Relaxed structures from a DFT study of interstitial O at the 1/2⟨110⟩ 60° dislocation in Ir (Fm-3m)

They can include metastable forms and reference structures, such as a clean host or a free molecule. Learned potentials proposed many of the starting structures, and made any amorphous part.

The defect in the dipole's cell (Ir630O), relaxed in PBEsol with the first 423 atoms held:
631
Lattice="41.2196 0 -0.6772 1.2199 26.5685 0.7014 0 0 8.1259" pbc="T T T"
Ir 24.336 1.26 -0.314
Ir 26.027 3.374 -0.24
Ir 32.51 5.323 -0.163
Ir 27.737 5.492 -0.171
Ir 22.82 5.698 -0.175
Ir 40.429 3.069 -0.131
Ir 37.247 5.254 -0.142
Ir 34.148 7.5 -0.118
Ir 38.822 7.468 -0.115
Ir 29.502 7.641 -0.119
Ir 24.94 7.872 -0.109
Ir 20.484 8.04 -0.073
Ir 35.735 9.694 -0.085
Ir 40.367 9.702 -0.11
Ir 31.114 9.81 -0.072
Ir 26.536 10.019 -0.053
Ir 16.011 7.983 0.024
Ir 21.998 10.23 -0.01
Ir 23.564 12.403 0.025
Ir 17.475 10.246 0.074
Ir 19.005 12.484 0.07
Ir 15.953 14.682 0.139
Ir 20.551 14.695 0.09
Ir 22.118 16.889 0.12
Ir 12.946 10.178 0.213
Ir 14.444 12.432 0.158
Ir 11.351 14.57 0.23
Ir 11.497 7.925 0.259
Ir 9.859 12.287 0.304
Ir 23.893 25.694 0.313
Ir 8.376 9.992 0.387
Ir 5.27 12.09 0.448
Ir 6.76 14.384 0.36
Ir 3.665 16.476 0.445
Ir 2.274 7.549 0.544
Ir 6.922 7.704 0.468
Ir 3.773 9.811 0.503
Ir 2.172 14.21 0.516
Ir 2.463 0.949 0.604
Ir 3.997 3.19 0.607
Ir 0.762 5.301 0.563
Ir 5.506 5.436 0.586
Ir 0.671 11.952 0.553
Ir 7.292 1.122 0.678
Ir 8.803 3.365 0.669
Ir 10.305 5.602 0.677
Ir 12.145 1.304 0.775
Ir 17.028 1.386 0.948
Ir 13.699 3.519 0.879
Ir 21.9 1.357 1.022
Ir 18.641 3.585 1.041
Ir 23.597 3.489 1.104
Ir 15.245 5.711 1.092
Ir 34.88 5.274 1.2
Ir 39.614 5.263 1.228
Ir 30.131 5.398 1.186
Ir 25.317 5.599 1.183
Ir 20.22 5.746 1.175
Ir 36.484 7.469 1.239
Ir 41.159 7.496 1.235
Ir 31.819 7.558 1.235
Ir 27.206 7.746 1.238
Ir 18.258 8.008 1.315
Ir 22.705 7.995 1.259
Ir 38.051 9.682 1.26
Ir 28.818 9.905 1.289
Ir 24.265 10.141 1.319
Ir 3.972 20.985 1.343
Ir 2.131 25.277 1.271
Ir 19.733 10.259 1.379
Ir 25.842 12.299 1.363
Ir 21.284 12.469 1.398
Ir 22.851 14.649 1.43
Ir 5.482 23.209 1.39
Ir 6.988 25.452 1.382
Ir 13.752 7.978 1.495
Ir 15.216 10.219 1.49
Ir 16.726 12.467 1.462
Ir 13.652 14.636 1.533
Ir 18.251 14.704 1.465
Ir 15.171 16.891 1.512
Ir 19.802 16.921 1.481
Ir 12.038 19.034 1.535
Ir 16.707 19.131 1.51
Ir 21.382 19.122 1.511
Ir 8.789 21.141 1.481
Ir 13.537 21.285 1.504
Ir 18.272 21.353 1.531
Ir 10.291 23.387 1.456
Ir 15.081 23.522 1.514
Ir 11.82 25.629 1.454
Ir 12.154 12.372 1.579
Ir 9.054 14.484 1.645
Ir 10.546 16.768 1.584
Ir 7.398 18.868 1.626
Ir 19.867 23.557 1.579
Ir 16.652 25.742 1.564
Ir 21.483 25.749 1.647
Ir 9.222 7.81 1.74
Ir 10.664 10.097 1.656
Ir 7.565 12.187 1.735
Ir 5.95 16.577 1.71
Ir 6.079 9.893 1.807
Ir 4.466 14.286 1.794
Ir 0.049 0.886 1.904
Ir 1.602 3.119 1.934
Ir 3.131 5.362 1.928
Ir 4.603 7.618 1.871
Ir 1.461 9.747 1.895
Ir 2.972 12.011 1.86
Ir 4.875 1.031 1.997
Ir 6.399 3.274 1.99
Ir 7.892 5.521 1.958
Ir 9.719 1.218 2.072
Ir 11.224 3.461 2.081
Ir 14.583 1.353 2.225
Ir 19.468 1.397 2.347
Ir 16.165 3.555 2.34
Ir 12.782 5.647 2.277
Ir 24.336 1.26 2.395
Ir 21.138 3.581 2.435
Ir 26.027 3.374 2.469
Ir 32.51 5.323 2.546
Ir 27.737 5.492 2.538
Ir 17.706 5.741 2.507
Ir 22.82 5.698 2.534
Ir 40.429 3.069 2.577
Ir 37.247 5.254 2.567
Ir 34.148 7.5 2.59
Ir 38.822 7.468 2.594
Ir 29.502 7.641 2.589
Ir 24.94 7.872 2.6
Ir 20.484 8.04 2.636
Ir 35.735 9.694 2.624
Ir 40.367 9.702 2.598
Ir 31.114 9.81 2.636
Ir 16.011 7.983 2.732
Ir 26.536 10.019 2.656
Ir 21.998 10.23 2.698
Ir 23.564 12.403 2.733
Ir 3.046 23.114 2.665
Ir 4.559 25.355 2.693
Ir 17.475 10.246 2.783
Ir 19.005 12.484 2.778
Ir 15.953 14.682 2.848
Ir 20.551 14.695 2.799
Ir 17.486 16.921 2.847
Ir 22.118 16.889 2.828
Ir 6.395 21.055 2.807
Ir 11.166 21.22 2.848
Ir 7.888 23.301 2.78
Ir 12.688 23.464 2.837
Ir 9.407 25.544 2.772
Ir 12.946 10.178 2.922
Ir 14.444 12.432 2.867
Ir 11.351 14.57 2.938
Ir 12.857 16.839 2.896
Ir 9.711 18.96 2.923
Ir 14.371 19.093 2.871
Ir 19.045 19.142 2.863
Ir 15.905 21.333 2.87
Ir 20.639 21.343 2.898
Ir 17.475 23.554 2.904
Ir 14.233 25.7 2.857
Ir 11.497 7.925 2.968
Ir 9.859 12.287 3.013
Ir 8.244 16.68 2.993
Ir 22.258 23.529 2.953
Ir 23.893 25.694 3.022
Ir 19.07 25.762 2.969
Ir 8.376 9.992 3.096
Ir 6.76 14.384 3.069
Ir 5.106 18.754 3.079
Ir 6.922 7.704 3.177
Ir 3.773 9.811 3.212
Ir 5.27 12.09 3.156
Ir 2.172 14.21 3.225
Ir 3.665 16.476 3.154
Ir 2.463 0.949 3.312
Ir 3.997 3.19 3.316
Ir 0.762 5.301 3.272
Ir 5.506 5.436 3.295
Ir 2.274 7.549 3.253
Ir 0.671 11.952 3.262
Ir 7.292 1.122 3.386
Ir 8.803 3.365 3.377
Ir 10.305 5.602 3.386
Ir 12.145 1.304 3.484
Ir 13.699 3.519 3.587
Ir 17.028 1.386 3.657
Ir 21.9 1.357 3.731
Ir 18.641 3.585 3.749
Ir 23.597 3.489 3.813
Ir 15.245 5.711 3.801
Ir 34.88 5.274 3.908
Ir 39.614 5.263 3.937
Ir 30.131 5.398 3.894
Ir 25.317 5.599 3.892
Ir 20.22 5.746 3.883
Ir 36.484 7.469 3.947
Ir 41.159 7.496 3.944
Ir 31.819 7.558 3.943
Ir 27.206 7.746 3.947
Ir 18.258 8.008 4.023
Ir 22.705 7.995 3.968
Ir 38.051 9.682 3.968
Ir 28.818 9.905 3.998
Ir 24.265 10.141 4.028
Ir 2.131 25.277 3.98
Ir 19.733 10.259 4.088
Ir 25.842 12.299 4.071
Ir 21.284 12.469 4.106
Ir 22.851 14.649 4.139
Ir 3.972 20.985 4.051
Ir 5.482 23.209 4.098
Ir 6.988 25.452 4.091
Ir 13.752 7.978 4.203
Ir 15.216 10.219 4.199
Ir 16.726 12.467 4.17
Ir 13.652 14.636 4.241
Ir 18.251 14.704 4.174
Ir 15.171 16.891 4.221
Ir 19.802 16.921 4.19
Ir 12.038 19.034 4.244
Ir 16.707 19.132 4.218
Ir 21.382 19.122 4.219
Ir 8.789 21.141 4.19
Ir 13.537 21.285 4.213
Ir 18.272 21.353 4.239
Ir 10.291 23.387 4.164
Ir 15.081 23.522 4.222
Ir 11.82 25.629 4.163
Ir 12.154 12.372 4.288
Ir 10.546 16.768 4.292
Ir 7.398 18.868 4.335
Ir 19.867 23.557 4.287
Ir 16.652 25.742 4.273
Ir 9.222 7.81 4.449
Ir 10.664 10.097 4.365
Ir 7.565 12.187 4.444
Ir 9.054 14.484 4.353
Ir 5.95 16.577 4.419
Ir 21.483 25.749 4.355
Ir 6.079 9.893 4.516
Ir 4.466 14.286 4.503
Ir 0.049 0.886 4.613
Ir 1.602 3.119 4.642
Ir 3.131 5.362 4.637
Ir 4.603 7.618 4.579
Ir 1.461 9.747 4.604
Ir 2.972 12.011 4.569
Ir 4.875 1.031 4.705
Ir 6.399 3.274 4.699
Ir 7.892 5.521 4.667
Ir 9.719 1.218 4.78
Ir 11.224 3.461 4.79
Ir 14.583 1.353 4.933
Ir 16.165 3.555 5.048
Ir 12.782 5.647 4.985
Ir 24.336 1.26 5.103
Ir 19.468 1.397 5.056
Ir 21.138 3.581 5.144
Ir 26.027 3.374 5.178
Ir 27.737 5.492 5.246
Ir 17.706 5.741 5.216
Ir 22.82 5.698 5.243
Ir 40.429 3.069 5.286
Ir 32.51 5.323 5.254
Ir 37.247 5.254 5.275
Ir 34.148 7.5 5.299
Ir 38.822 7.468 5.302
Ir 29.502 7.641 5.298
Ir 24.94 7.872 5.308
Ir 20.484 8.04 5.344
Ir 35.735 9.694 5.333
Ir 40.367 9.702 5.307
Ir 31.114 9.81 5.345
Ir 16.011 7.983 5.441
Ir 26.536 10.019 5.365
Ir 21.998 10.23 5.407
Ir 23.564 12.403 5.442
Ir 3.046 23.114 5.374
Ir 4.559 25.355 5.402
Ir 17.475 10.246 5.492
Ir 19.005 12.484 5.487
Ir 20.551 14.695 5.508
Ir 22.118 16.889 5.537
Ir 6.395 21.055 5.516
Ir 7.888 23.301 5.489
Ir 12.688 23.464 5.546
Ir 9.407 25.544 5.481
Ir 12.946 10.178 5.63
Ir 14.444 12.432 5.576
Ir 11.351 14.57 5.647
Ir 15.953 14.682 5.556
Ir 12.857 16.839 5.605
Ir 17.486 16.921 5.556
Ir 9.711 18.96 5.631
Ir 14.371 19.093 5.58
Ir 19.045 19.142 5.572
Ir 11.166 21.22 5.557
Ir 15.905 21.333 5.579
Ir 20.639 21.343 5.607
Ir 17.475 23.554 5.613
Ir 14.233 25.7 5.565
Ir 11.497 7.925 5.676
Ir 9.859 12.287 5.722
Ir 8.244 16.68 5.702
Ir 22.258 23.529 5.662
Ir 23.893 25.694 5.73
Ir 19.07 25.762 5.678
Ir 8.376 9.992 5.804
Ir 6.76 14.384 5.778
Ir 5.106 18.754 5.788
Ir 6.922 7.704 5.885
Ir 3.773 9.811 5.921
Ir 5.27 12.09 5.865
Ir 2.172 14.21 5.933
Ir 3.665 16.476 5.862
Ir 2.463 0.949 6.021
Ir 3.997 3.19 6.024
Ir 0.762 5.301 5.981
Ir 5.506 5.436 6.003
Ir 2.274 7.549 5.961
Ir 0.671 11.952 5.971
Ir 7.292 1.122 6.095
Ir 8.803 3.365 6.086
Ir 10.305 5.602 6.094
Ir 12.145 1.304 6.192
Ir 13.699 3.519 6.296
Ir 17.028 1.386 6.366
Ir 21.9 1.357 6.439
Ir 23.597 3.489 6.521
Ir 18.641 3.585 6.458
Ir 15.245 5.711 6.509
Ir 34.88 5.274 6.617
Ir 39.614 5.263 6.645
Ir 30.131 5.398 6.603
Ir 25.317 5.599 6.6
Ir 20.22 5.746 6.592
Ir 36.484 7.469 6.656
Ir 41.159 7.496 6.652
Ir 31.819 7.558 6.652
Ir 27.206 7.746 6.655
Ir 18.258 8.008 6.732
Ir 22.705 7.995 6.677
Ir 38.051 9.682 6.677
Ir 28.818 9.905 6.707
Ir 24.265 10.141 6.737
Ir 2.131 25.277 6.689
Ir 19.733 10.259 6.796
Ir 25.842 12.299 6.78
Ir 21.284 12.469 6.815
Ir 22.851 14.649 6.848
Ir 3.972 20.985 6.76
Ir 5.482 23.209 6.807
Ir 6.988 25.452 6.799
Ir 13.752 7.978 6.912
Ir 15.216 10.219 6.908
Ir 16.726 12.467 6.879
Ir 18.251 14.704 6.882
Ir 15.171 16.891 6.929
Ir 19.802 16.921 6.899
Ir 16.707 19.132 6.927
Ir 21.382 19.122 6.928
Ir 8.789 21.141 6.899
Ir 13.537 21.285 6.922
Ir 18.272 21.353 6.948
Ir 10.291 23.387 6.873
Ir 15.081 23.522 6.931
Ir 11.82 25.629 6.871
Ir 12.154 12.372 6.997
Ir 13.652 14.636 6.95
Ir 10.546 16.768 7.001
Ir 7.398 18.868 7.043
Ir 12.038 19.034 6.952
Ir 19.867 23.557 6.996
Ir 16.652 25.742 6.982
Ir 10.664 10.097 7.074
Ir 9.054 14.484 7.062
Ir 5.95 16.577 7.128
Ir 21.483 25.749 7.064
Ir 9.222 7.81 7.158
Ir 6.079 9.893 7.224
Ir 7.565 12.187 7.153
Ir 4.466 14.286 7.211
Ir 0.049 0.886 7.322
Ir 3.131 5.362 7.346
Ir 4.603 7.618 7.288
Ir 1.461 9.747 7.313
Ir 2.972 12.011 7.277
Ir 4.875 1.031 7.414
Ir 1.602 3.119 7.351
Ir 6.399 3.274 7.407
Ir 7.892 5.521 7.376
Ir 9.719 1.218 7.489
Ir 11.224 3.461 7.498
Ir 14.583 1.353 7.642
Ir 12.782 5.647 7.694
Ir 19.468 1.397 7.765
Ir 16.165 3.555 7.757
Ir 21.138 3.581 7.852
Ir 17.706 5.741 7.925
Ir 3.046 23.114 8.083
Ir 4.559 25.355 8.11
Ir 6.395 21.055 8.225
Ir 7.888 23.301 8.198
Ir 9.407 25.544 8.19
Ir 12.857 16.839 8.313
Ir 17.486 16.921 8.265
Ir 9.711 18.96 8.34
Ir 14.371 19.093 8.289
Ir 19.045 19.142 8.28
Ir 11.166 21.22 8.266
Ir 15.905 21.333 8.287
Ir 20.639 21.343 8.316
Ir 12.688 23.464 8.254
Ir 17.475 23.554 8.321
Ir 14.233 25.7 8.274
Ir 8.244 16.68 8.411
Ir 22.258 23.529 8.371
Ir 19.07 25.762 8.387
Ir 5.106 18.754 8.497
Ir 34.019 0.863 -0.255
Ir 29.183 1.055 -0.284
Ir 38.848 0.855 -0.185
Ir 35.642 3.055 -0.19
Ir 30.856 3.169 -0.221
Ir 37.293 11.896 -0.066
Ir 38.826 14.127 -0.058
Ir 40.343 16.372 -0.078
Ir 41.811 18.621 -0.065
Ir 32.692 11.981 -0.035
Ir 28.117 12.183 -0.008
Ir 34.265 14.151 0.001
Ir 29.708 14.354 0.035
Ir 35.829 16.33 0.016
Ir 25.143 14.569 0.063
Ir 31.287 16.513 0.074
Ir 26.727 16.74 0.105
Ir 32.877 18.649 0.125
Ir 37.315 18.59 0.081
Ir 28.34 18.907 0.156
Ir 23.712 19.072 0.158
Ir 35.194 20.847 0.211
Ir 30.092 21.049 0.207
Ir 25.357 21.241 0.213
Ir 40.283 20.88 0.276
Ir 36.835 22.99 0.347
Ir 31.857 23.199 0.286
Ir 27.04 23.385 0.271
Ir 28.722 25.508 0.341
Ir 38.466 25.209 0.436
Ir 33.597 25.259 0.378
Ir 41.798 23.077 0.478
Ir 36.428 0.841 1.125
Ir 31.609 0.939 1.081
Ir 26.761 1.156 1.054
Ir 33.253 3.094 1.146
Ir 28.446 3.27 1.124
Ir 38.033 3.048 1.19
Ir 33.42 9.736 1.276
Ir 34.991 11.92 1.305
Ir 39.591 11.912 1.265
Ir 30.4 12.071 1.333
Ir 36.549 14.111 1.33
Ir 41.105 14.157 1.252
Ir 38.084 16.348 1.331
Ir 31.981 14.234 1.373
Ir 27.428 14.466 1.404
Ir 33.558 16.377 1.393
Ir 29.014 16.627 1.45
Ir 39.557 18.608 1.383
Ir 32.433 20.993 1.44
Ir 24.427 16.826 1.468
Ir 35.112 18.525 1.45
Ir 30.618 18.787 1.506
Ir 26.033 18.999 1.513
Ir 37.88 20.861 1.596
Ir 27.738 21.155 1.561
Ir 22.996 21.305 1.555
Ir 29.447 23.287 1.638
Ir 24.643 23.469 1.615
Ir 34.389 23.011 1.675
Ir 31.147 25.401 1.706
Ir 26.303 25.608 1.684
Ir 2.84 18.652 1.849
Ir 39.363 23.057 1.756
Ir 36.035 25.206 1.756
Ir 1.387 16.407 1.884
Ir 40.924 25.25 1.856
Ir 29.188 1.047 2.419
Ir 1.488 20.934 2.441
Ir 34.019 0.866 2.453
Ir 38.858 0.862 2.525
Ir 35.643 3.055 2.519
Ir 30.856 3.168 2.487
Ir 37.293 11.897 2.643
Ir 40.341 16.373 2.63
Ir 41.809 18.616 2.644
Ir 32.691 11.98 2.675
Ir 28.115 12.174 2.7
Ir 34.266 14.144 2.709
Ir 38.825 14.129 2.653
Ir 29.699 14.33 2.742
Ir 35.828 16.328 2.731
Ir 25.144 14.57 2.772
Ir 31.281 16.495 2.784
Ir 26.727 16.741 2.814
Ir 32.893 18.527 2.823
Ir 37.321 18.581 2.788
Ir 28.339 18.905 2.865
Ir 23.713 19.072 2.867
O 33.56 20.435 2.941
Ir 35.572 20.812 2.915
Ir 30.116 21.053 2.925
Ir 25.365 21.241 2.916
Ir 40.275 20.882 2.996
Ir 31.887 23.18 2.995
Ir 27.039 23.384 2.979
Ir 28.722 25.506 3.049
Ir 36.922 23.05 3.072
Ir 38.495 25.232 3.148
Ir 33.597 25.265 3.079
Ir 41.795 23.079 3.189
Ir 36.431 0.844 3.835
Ir 31.61 0.94 3.788
Ir 26.761 1.156 3.762
Ir 28.445 3.271 3.831
Ir 38.034 3.048 3.899
Ir 33.254 3.093 3.855
Ir 33.42 9.736 3.984
Ir 34.991 11.919 4.017
Ir 39.591 11.912 3.973
Ir 30.399 12.07 4.042
Ir 36.55 14.111 4.04
Ir 41.105 14.157 3.961
Ir 38.085 16.349 4.041
Ir 31.98 14.231 4.08
Ir 27.429 14.468 4.114
Ir 33.555 16.375 4.128
Ir 39.556 18.609 4.101
Ir 29.016 16.628 4.155
Ir 24.427 16.826 4.177
Ir 35.117 18.527 4.184
Ir 30.626 18.793 4.206
Ir 26.033 18.999 4.22
Ir 37.86 20.863 4.304
Ir 27.737 21.156 4.279
Ir 22.997 21.306 4.263
Ir 29.448 23.287 4.339
Ir 24.643 23.47 4.322
Ir 34.361 23.041 4.385
Ir 31.146 25.403 4.42
Ir 26.303 25.608 4.391
Ir 32.452 21.04 4.456
Ir 39.346 23.055 4.473
Ir 36.038 25.21 4.461
Ir 1.387 16.406 4.592
Ir 2.84 18.653 4.558
Ir 40.919 25.246 4.567
Ir 29.182 1.054 5.124
Ir 1.485 20.934 5.147
Ir 34.019 0.864 5.161
Ir 38.849 0.855 5.234
Ir 35.642 3.055 5.228
Ir 30.858 3.166 5.197
Ir 40.342 16.371 5.338
Ir 37.294 11.896 5.353
Ir 32.691 11.98 5.385
Ir 28.118 12.183 5.41
Ir 34.265 14.148 5.415
Ir 38.826 14.128 5.362
Ir 35.828 16.329 5.442
Ir 41.81 18.617 5.352
Ir 29.709 14.353 5.452
Ir 25.143 14.569 5.481
Ir 31.288 16.517 5.498
Ir 26.728 16.74 5.523
Ir 37.314 18.598 5.514
Ir 32.877 18.659 5.544
Ir 28.34 18.909 5.574
Ir 23.711 19.072 5.575
Ir 35.221 20.856 5.629
Ir 30.089 21.053 5.642
Ir 25.356 21.24 5.621
Ir 40.271 20.883 5.707
Ir 31.859 23.204 5.726
Ir 27.041 23.385 5.687
Ir 36.837 23.001 5.773
Ir 33.593 25.269 5.791
Ir 28.722 25.508 5.758
Ir 41.801 23.073 5.902
Ir 38.468 25.212 5.858
Ir 36.429 0.84 6.543
Ir 31.612 0.931 6.498
Ir 26.762 1.156 6.471
Ir 28.447 3.269 6.54
Ir 38.032 3.046 6.607
Ir 33.252 3.094 6.564
Ir 33.42 9.735 6.693
Ir 34.993 11.914 6.725
Ir 39.591 11.911 6.681
Ir 36.545 14.116 6.748
Ir 41.106 14.156 6.67
Ir 38.087 16.348 6.749
Ir 30.4 12.071 6.75
Ir 31.983 14.236 6.789
Ir 27.429 14.467 6.821
Ir 33.558 16.393 6.823
Ir 39.559 18.608 6.804
Ir 29.012 16.632 6.864
Ir 24.426 16.826 6.885
Ir 35.096 18.556 6.883
Ir 30.625 18.79 6.917
Ir 26.034 18.999 6.93
Ir 32.516 20.937 7
Ir 37.83 20.862 7.014
Ir 27.702 21.153 6.982
Ir 22.998 21.306 6.972
Ir 24.645 23.469 7.031
Ir 34.339 23.024 7.085
Ir 29.44 23.287 7.052
Ir 31.141 25.409 7.128
Ir 26.303 25.609 7.101
Ir 39.339 23.047 7.176
Ir 36.029 25.206 7.174
Ir 1.388 16.407 7.301
Ir 2.842 18.651 7.264
Ir 40.917 25.244 7.274
Ir 1.522 20.935 7.861
